FrAuSe (Cmcm)

This crystal was modelled from FrCuS (Cmcm; itself a constructed crystal) by replacing Cu by Au, then replacing S by Se.

Our DFT code relaxed the cell in r2SCAN, with our DFT code's soft PAW datasets, plane waves to 500 eV, Gaussian smearing of 0.02 eV. That geometry also served for the hybrid HSE06 (VASP). A copy was also relaxed with PBEsol (our DFT code).

Computing times, on virtual CPUs of a shared AMD EPYC server
Method | k-points | One run
r2SCAN (our DFT code) | 5×5×5 | 58 s on 1 CPU
PBEsol (our DFT code) | 5×5×5 | 57 s on 1 CPU
r2SCAN+D3(BJ)-ATM (our DFT code) | 5×5×5 | 32 s on 1 CPU
MS1 (VASP) | 5×5×5 | not given
PBE0 (our DFT code) | 3×3×3 | 45 s on 2 CPUs
HSE06 (VASP) | 3×3×3 | not given
One run is the wall time to compute the 6-atom cell from scratch, at fixed geometry with those k-points, plus any analysis of its bands, orbitals and charges, which differs between methods.

data_FrAuSe
_symmetry_space_group_name_H-M 'Cmcm'
_symmetry_Int_Tables_number 63
_cell_length_a 5.489
_cell_length_b 15.841
_cell_length_c 5.798
_cell_angle_alpha 90
_cell_angle_beta 90
_cell_angle_gamma 90
loop_
_atom_site_label
_atom_site_fract_x
_atom_site_fract_y
_atom_site_fract_z
Se1 0 0.1253 0.25
Au1 0 0 0
Fr1 0 0.36 0.25

Property | Method and value
Band gap (eV) | r2SCAN gives 1.73, HSE06 gives 2.20, PBEsol gives 1.19
Formation energy (eV/atom) | r2SCAN gives −0.849, PBEsol gives −0.672
Volume per atom (Å³) | r2SCAN gives 42.01, PBEsol gives 40.11
Mean static permittivity | r2SCAN gives 7.4
Bulk modulus (GPa) | PBEsol gives 14
Harmonic-mean electron mass (m_e) | r2SCAN gives 0.271, PBEsol gives 0.216

In r2SCAN the gap is direct; the valence edge is mainly Au d and Se p. PBE0 typically makes a semiconductor's gap 0.5 eV too wide. The hybrid PBE0 in our DFT code disagrees on the band gap, giving 2.82 eV. The machine-learned potential PET-MAD-S 1.6 has no result, as it relaxes the parent to another structure.

At 0 K, r2SCAN finds no imaginary vibration at the zone centre.